Computed properties of BaRuCoAs2 (I-4m2)

This crystal was modelled from SrRuCoAs2 (I-4m2; itself a constructed crystal) by replacing Sr by Ba.

Structure relaxed by r2SCAN in a DFT program. Relaxed separately: the hybrid HSE06.

Computing times, on virtual CPUs of a shared AMD EPYC server
Method | k-points | One run
r2SCAN | 9×9×9 | 75 s on 1 CPU
r2SCAN+SOC | 9×9×9 | 2.3 min on 1 CPU
HSE06 | 7×7×7 | 66 s on 4 CPUs
HSE12+SOC | 7×7×7 | 3.1 min on 16 CPUs
PBEsol+DMFT (w2dynamics) | 10×10×10 | not given
One run is the wall time to compute the 5-atom cell from scratch, at fixed geometry with those k-points, plus any analysis of its bands, orbitals and charges, which differs between methods. DMFT's k-points and times are for primitive cells, which can have fewer atoms, and one run covers its bands and all the iterations of its loop.

The properties listed below are for a state with no moment on Co. The plasma energy is the unscreened one, from the bands' slopes on the Fermi surface, which was sampled on a fine grid of its own, and not on the k-mesh. It is not the plasmon's energy, which is shifted by transitions between bands. Among metals that have been measured, Drude fits to optical data mostly come within 10% of such values for simple and noble metals. They are up to about 40% lower for transition metals and their compounds, and lower still for strongly correlated ones. The mean over directions is a root mean square, and can be far from the value in any one direction: here the values in the basal plane and along c differ by a factor of up to 1.6. The resistivity is only the part that phonons cause in a perfect, ordered crystal, by the Boltzmann equation with harmonic phonons and no thermal expansion. In tests, half of 74 compounds measured 1.1 to 2 times r2SCAN's value, or 1.2 to 2.1 times PBEsol's, in part from their defects. A quarter measured more, carbides often several times as much, and a few about a third less than was computed. The mean over directions is the inverse of the mean conductivity, and is near a polycrystal's value. HSE06 tends to make a metal's bands too wide and its moments too large, so a GGA is often nearer to measurement.

data_BaRuCoAs2
_symmetry_space_group_name_H-M 'I-4m2'
_symmetry_Int_Tables_number 119
_cell_length_a 3.986
_cell_length_b 3.986
_cell_length_c 12.91
_cell_angle_alpha 90
_cell_angle_beta 90
_cell_angle_gamma 90
loop_
_atom_site_label
_atom_site_fract_x
_atom_site_fract_y
_atom_site_fract_z
Co1 0.5 0 0.25
As1 0 0 0.3494
Ba1 0 0 0
Ru1 0 0.5 0.25

At 0 K, r2SCAN finds no imaginary vibration in a supercell of 320 atoms.

Property | r2SCAN | HSE06
Formation energy (eV/atom) | −0.722 | −0.654
Volume per atom (Å³) | 20.51 | 20.19
Resistivity from phonons at 300 K (mean over directions), in μΩ cm | 37.6 | n/a
Drude plasma energy (mean over directions), in eV | 3.19 | n/a

It has no band gap in r2SCAN. It has none in HSE06 or HSE12+SOC either. Dynamical mean-field theory (PBEsol+DMFT in w2dynamics; U = 7.3 eV and J = 0.88 eV on Co d; U = 4.7 eV and J = 0.62 eV on Ru d; a static U of 2 eV on As p) describes the paramagnet at 600 K. Such results depend on U and J, and some true Mott insulators stay metals. The paramagnet is a Fermi liquid. It has a mass enhancement of 1.2 and no large unscreened d moment.